Relaxed surfaces of LiMo3N2O2 (P21/m)

Miller indices refer to the conventional cell with roughly a = 5.0 Å, b = 2.9 Å, c = 10.9 Å, beta = 98.8°. A slab's termination, or an adsorbate's site, needn't be the most stable one. Unless it was free, the lattice is the bulk crystal's, which may come from another functional.

A (001) slab (2 Li, 6 Mo, 4 N and 4 O atoms), relaxed in r2SCAN with the first 10 atoms held:
16
Lattice="2.8355 0 0 0 5.0142 0 0 0 24.2174" pbc="T T F"
O 0.709 2.685 6.084
O 2.127 3.452 6.201
Li 0.709 4.324 7.326
Li 2.127 2.125 7.513
O 2.127 0.414 8.617
O 0.709 2.901 8.858
Mo 0.709 1.085 10.051
Mo 2.127 3.917 10.09
N 2.127 2.107 11.342
N 0.709 4.606 11.554
Mo 0.709 1.368 12.846
Mo 2.127 3.667 12.875
N 2.127 0.406 14.277
N 0.709 2.898 14.361
Mo 0.709 1.251 15.64
Mo 2.127 3.781 15.638

A (001) slab with H added as an adsorbate (1 H, 4 Li, 12 Mo, 8 N and 8 O atoms), relaxed in r2SCAN with the first 20 atoms held:
33
Lattice="-5.671 0 0 -2.8355 -5.0142 0 0 0 24.2174" pbc="T T F"
O -4.962 -2.33 6.084
O -2.127 -2.33 6.084
O -6.38 -1.562 6.201
O -3.544 -1.562 6.201
Li -4.962 -0.69 7.326
Li -2.127 -0.69 7.326
Li -6.38 -2.889 7.513
Li -3.544 -2.889 7.513
O -6.38 -4.6 8.617
O -3.544 -4.6 8.617
O -4.962 -2.113 8.858
O -2.127 -2.113 8.858
Mo -7.798 -3.929 10.051
Mo -4.962 -3.929 10.051
Mo -3.544 -1.097 10.09
Mo -0.709 -1.097 10.09
N -6.38 -2.907 11.342
N -3.544 -2.907 11.342
N -4.962 -0.409 11.554
N -2.127 -0.409 11.554
Mo -4.962 -3.636 12.832
Mo -2.127 -3.65 12.851
Mo -6.387 -1.351 12.879
Mo -3.537 -1.351 12.879
N -6.379 -4.611 14.257
N -3.545 -4.611 14.257
N -4.962 -2.116 14.346
N -2.127 -2.114 14.377
Mo -7.798 -3.801 15.64
Mo -4.962 -3.77 15.609
Mo -3.559 -1.224 15.645
Mo -0.695 -1.224 15.645
H -4.962 -0.418 16.799

A (001) slab with H added as an adsorbate (1 H, 4 Li, 12 Mo, 8 N and 8 O atoms), relaxed in r2SCAN with the first 20 atoms held:
33
Lattice="-5.671 0 0 -2.8355 -5.0142 0 0 0 24.2174" pbc="T T F"
O -4.962 -2.33 6.084
O -2.127 -2.33 6.084
O -6.38 -1.562 6.201
O -3.544 -1.562 6.201
Li -4.962 -0.69 7.326
Li -2.127 -0.69 7.326
Li -6.38 -2.889 7.513
Li -3.544 -2.889 7.513
O -6.38 -4.6 8.617
O -3.544 -4.6 8.617
O -4.962 -2.113 8.858
O -2.127 -2.113 8.858
Mo -7.798 -3.929 10.051
Mo -4.962 -3.929 10.051
Mo -3.544 -1.097 10.09
Mo -0.709 -1.097 10.09
N -6.38 -2.907 11.342
N -3.544 -2.907 11.342
N -4.962 -0.409 11.554
N -2.127 -0.409 11.554
Mo -4.98 -3.65 12.844
Mo -2.108 -3.65 12.844
Mo -6.38 -1.351 12.872
Mo -3.544 -1.347 12.871
N -3.544 -4.609 14.238
N -6.38 -4.609 14.269
N -4.966 -2.109 14.357
N -2.123 -2.109 14.357
Mo -7.797 -3.777 15.633
Mo -4.962 -3.777 15.633
Mo -3.544 -1.241 15.63
Mo -0.709 -1.211 15.64
H -3.544 -4.55 16.791
